Relaxed surfaces of YPt2B (P6222)

Miller indices refer to the conventional cell with roughly a = 5.3 Å, c = 7.9 Å. A slab's termination, or an adsorbate's site, needn't be the most stable one. Unless it was free, the lattice is the bulk crystal's, which may come from another functional.

A (10-11) slab with C added as an adsorbate (12 B, 1 C, 24 Pt and 12 Y atoms), relaxed in RPBE with the first 25 atoms held:
49
Lattice="5.38 0 0 0 18.6116 0 0 0 23.3664" pbc="T T F"
Y 2.75 4.727 6.638
Y 1.233 1.074 7.182
Pt 4.192 7.205 7.244
Y 3.934 10.378 7.237
Pt 1.658 16.847 7.332
Pt 5.379 3.879 7.573
B 4.097 2.284 7.664
B 1.439 11.506 7.836
Pt 2.634 13.147 7.769
Pt 3.926 0.344 8.334
Pt 1.241 6.599 8.27
B 2.713 8.093 8.364
Pt 1.204 9.57 8.39
B 0.016 17.42 8.403
Pt 3.939 15.911 8.473
B 1.325 4.66 9.049
B 4.119 13.93 9.012
Pt 2.641 2.985 9.064
Pt 5.309 12.195 9.12
Pt 4.103 8.969 9.742
Y 1.316 15.135 9.71
Y 4.058 5.83 9.774
Pt 1.392 18.39 9.765
Y 5.299 2.316 10.403
Y 2.609 11.622 10.463
Pt 1.413 4.959 11.125
Y 1.282 8.073 11.079
Pt 4.184 14.191 11.106
Y 4.052 17.428 11.164
Pt 2.634 1.753 11.733
Pt 5.307 10.865 11.737
B 1.461 0.027 11.846
B 3.882 9.289 11.822
Pt 3.819 7.252 12.43
Pt 1.447 13.757 12.405
Pt 1.35 16.646 12.377
Pt 3.895 4.32 12.475
B 5.376 5.828 12.495
B 2.906 15.219 12.553
B 4.146 2.389 13.044
Pt 5.364 0.767 13.12
Pt 2.41 9.925 13.202
B 1.484 11.883 13.234
Y 1.241 3.573 13.642
Pt 1.472 6.677 13.635
Pt 4.523 15.721 13.61
Y 4.254 12.787 13.652
C 0.605 10.98 14.031
Y 5.037 8.923 14.327

A (10-11) slab (12 B, 24 Pt and 12 Y atoms), relaxed in RPBE with the first 25 atoms held:
48
Lattice="5.38 0 0 0 18.6116 0 0 0 23.3664" pbc="T T F"
Y 2.75 4.727 6.638
Y 1.233 1.074 7.182
Pt 4.192 7.205 7.244
Y 3.934 10.378 7.237
Pt 1.658 16.847 7.332
Pt 5.379 3.879 7.573
B 4.097 2.284 7.664
B 1.439 11.506 7.836
Pt 2.634 13.147 7.769
Pt 3.926 0.344 8.334
Pt 1.241 6.599 8.27
B 2.713 8.093 8.364
Pt 1.204 9.57 8.39
B 0.016 17.42 8.403
Pt 3.939 15.911 8.473
B 1.325 4.66 9.049
B 4.119 13.93 9.012
Pt 2.641 2.985 9.064
Pt 5.309 12.195 9.12
Pt 4.103 8.969 9.742
Y 1.316 15.135 9.71
Y 4.058 5.83 9.774
Pt 1.392 18.39 9.765
Y 5.299 2.316 10.403
Y 2.609 11.622 10.463
Pt 1.415 4.967 11.124
Y 1.366 8.106 11.089
Pt 4.084 14.154 11.102
Y 4.013 17.415 11.16
Pt 2.621 1.744 11.753
B 4.012 9.277 11.816
Pt 5.33 10.951 11.799
B 1.434 0.007 11.854
Pt 1.264 16.637 12.394
Pt 3.893 4.367 12.477
B 0.023 5.845 12.499
Pt 1.231 13.594 12.54
B 2.711 15.119 12.471
Pt 3.925 7.335 12.592
B 4.134 2.433 13.033
Pt 5.337 0.798 13.099
B 1.399 11.65 13.205
Pt 2.682 10.054 13.29
Pt 4.368 15.683 13.527
Y 1.241 3.57 13.633
Pt 1.496 6.739 13.624
Y 3.918 12.853 13.688
Y 0.052 9.21 14.227

A (10-11) slab with CH3 added as an adsorbate (12 B, 1 C, 3 H, 24 Pt and 12 Y atoms), relaxed in RPBE with the first 25 atoms held:
52
Lattice="5.38 0 0 0 18.6116 0 0 0 23.3664" pbc="T T F"
Y 2.75 4.727 6.638
Y 1.233 1.074 7.182
Pt 4.192 7.205 7.244
Y 3.934 10.378 7.237
Pt 1.658 16.847 7.332
Pt 5.379 3.879 7.573
B 4.097 2.284 7.664
B 1.439 11.506 7.836
Pt 2.634 13.147 7.769
Pt 3.926 0.344 8.334
Pt 1.241 6.599 8.27
B 2.713 8.093 8.364
Pt 1.204 9.57 8.39
B 0.016 17.42 8.403
Pt 3.939 15.911 8.473
B 1.325 4.66 9.049
B 4.119 13.93 9.012
Pt 2.641 2.985 9.064
Pt 5.309 12.195 9.12
Pt 4.103 8.969 9.742
Y 1.316 15.135 9.71
Y 4.058 5.83 9.774
Pt 1.392 18.39 9.765
Y 5.299 2.316 10.403
Y 2.609 11.622 10.463
Pt 1.415 4.994 11.13
Y 1.338 8.098 11.111
Pt 4.094 14.092 11.118
Y 4.038 17.403 11.176
B 1.452 0.012 11.85
Pt 2.631 1.756 11.761
B 4.02 9.247 11.808
Pt 5.29 10.956 11.78
Pt 1.319 16.63 12.378
Pt 3.926 4.38 12.46
B 0.034 5.886 12.528
B 2.761 15.093 12.496
Pt 3.891 7.332 12.609
Pt 1.26 13.61 12.556
B 4.158 2.45 13.024
Pt 5.369 0.827 13.105
B 1.441 11.659 13.107
Pt 2.564 9.968 13.198
Pt 4.457 15.578 13.508
Y 1.272 3.62 13.631
Pt 1.425 6.862 13.672
Y 3.976 12.72 13.835
Y 5.273 9.44 14.318
C 4.819 11.429 15.946
H 5.16 12.462 16.177
H 0.231 10.848 16.473
H 3.899 11.269 16.54

A (10-11) slab with CH3 added as an adsorbate (12 B, 1 C, 3 H, 24 Pt and 12 Y atoms), relaxed in RPBE with the first 25 atoms held:
52
Lattice="5.38 0 0 0 18.6116 0 0 0 23.3664" pbc="T T F"
Y 2.75 4.727 6.638
Y 1.233 1.074 7.182
Pt 4.192 7.205 7.244
Y 3.934 10.378 7.237
Pt 1.658 16.847 7.332
Pt 5.379 3.879 7.573
B 4.097 2.284 7.664
B 1.439 11.506 7.836
Pt 2.634 13.147 7.769
Pt 3.926 0.344 8.334
Pt 1.241 6.599 8.27
B 2.713 8.093 8.364
Pt 1.204 9.57 8.39
B 0.016 17.42 8.403
Pt 3.939 15.911 8.473
B 1.325 4.66 9.049
B 4.119 13.93 9.012
Pt 2.641 2.985 9.064
Pt 5.309 12.195 9.12
Pt 4.103 8.969 9.742
Y 1.316 15.135 9.71
Y 4.058 5.83 9.774
Pt 1.392 18.39 9.765
Y 5.299 2.316 10.403
Y 2.609 11.622 10.463
Pt 1.413 4.964 11.123
Y 1.371 8.103 11.09
Pt 4.155 14.192 11.133
Y 3.999 17.406 11.167
Pt 2.615 1.715 11.771
B 4.024 9.272 11.816
Pt 5.341 10.942 11.799
B 1.427 18.577 11.849
Pt 1.22 16.58 12.363
Pt 3.888 4.37 12.468
B 0.023 5.843 12.5
Pt 1.275 13.581 12.492
B 2.738 15.109 12.472
Pt 3.93 7.333 12.594
B 4.118 2.442 13.042
Pt 5.358 0.839 13.085
B 1.423 11.643 13.198
Pt 2.696 10.042 13.294
Y 1.237 3.578 13.637
Pt 1.505 6.727 13.623
Y 3.957 12.838 13.676
Pt 4.316 15.659 13.658
Y 0.066 9.198 14.229
H 3.735 17.525 15.467
C 3.97 16.454 15.552
H 3.132 15.95 16.055
H 4.886 16.336 16.154

A (10-11) slab with CH3 added as an adsorbate (12 B, 1 C, 3 H, 24 Pt and 12 Y atoms), relaxed in RPBE with the first 25 atoms held:
52
Lattice="5.38 0 0 0 18.6116 0 0 0 23.3664" pbc="T T F"
Y 2.75 4.727 6.638
Y 1.233 1.074 7.182
Pt 4.192 7.205 7.244
Y 3.934 10.378 7.237
Pt 1.658 16.847 7.332
Pt 5.379 3.879 7.573
B 4.097 2.284 7.664
B 1.439 11.506 7.836
Pt 2.634 13.147 7.769
Pt 3.926 0.344 8.334
Pt 1.241 6.599 8.27
B 2.713 8.093 8.364
Pt 1.204 9.57 8.39
B 0.016 17.42 8.403
Pt 3.939 15.911 8.473
B 1.325 4.66 9.049
B 4.119 13.93 9.012
Pt 2.641 2.985 9.064
Pt 5.309 12.195 9.12
Pt 4.103 8.969 9.742
Y 1.316 15.135 9.71
Y 4.058 5.83 9.774
Pt 1.392 18.39 9.765
Y 5.299 2.316 10.403
Y 2.609 11.622 10.463
Pt 1.433 4.962 11.117
Y 1.367 8.101 11.095
Pt 4.069 14.152 11.104
Y 3.976 17.415 11.12
Pt 2.689 1.75 11.72
B 4.009 9.266 11.82
Pt 5.322 10.949 11.803
B 1.46 0.083 11.873
Pt 3.942 4.341 12.427
Pt 1.24 16.684 12.351
B 0.046 5.831 12.509
Pt 1.226 13.608 12.544
B 2.691 15.151 12.455
Pt 3.931 7.316 12.58
Pt 5.193 0.71 12.979
B 1.399 11.661 13.196
Pt 2.676 10.059 13.284
B 3.915 2.418 13.396
Pt 4.352 15.707 13.508
Y 1.275 3.493 13.566
Pt 1.493 6.757 13.63
Y 3.913 12.874 13.683
Y 0.045 9.213 14.224
C 3.375 2.431 14.991
H 2.578 1.679 15.173
H 3.049 3.418 15.402
H 4.171 2.13 15.691
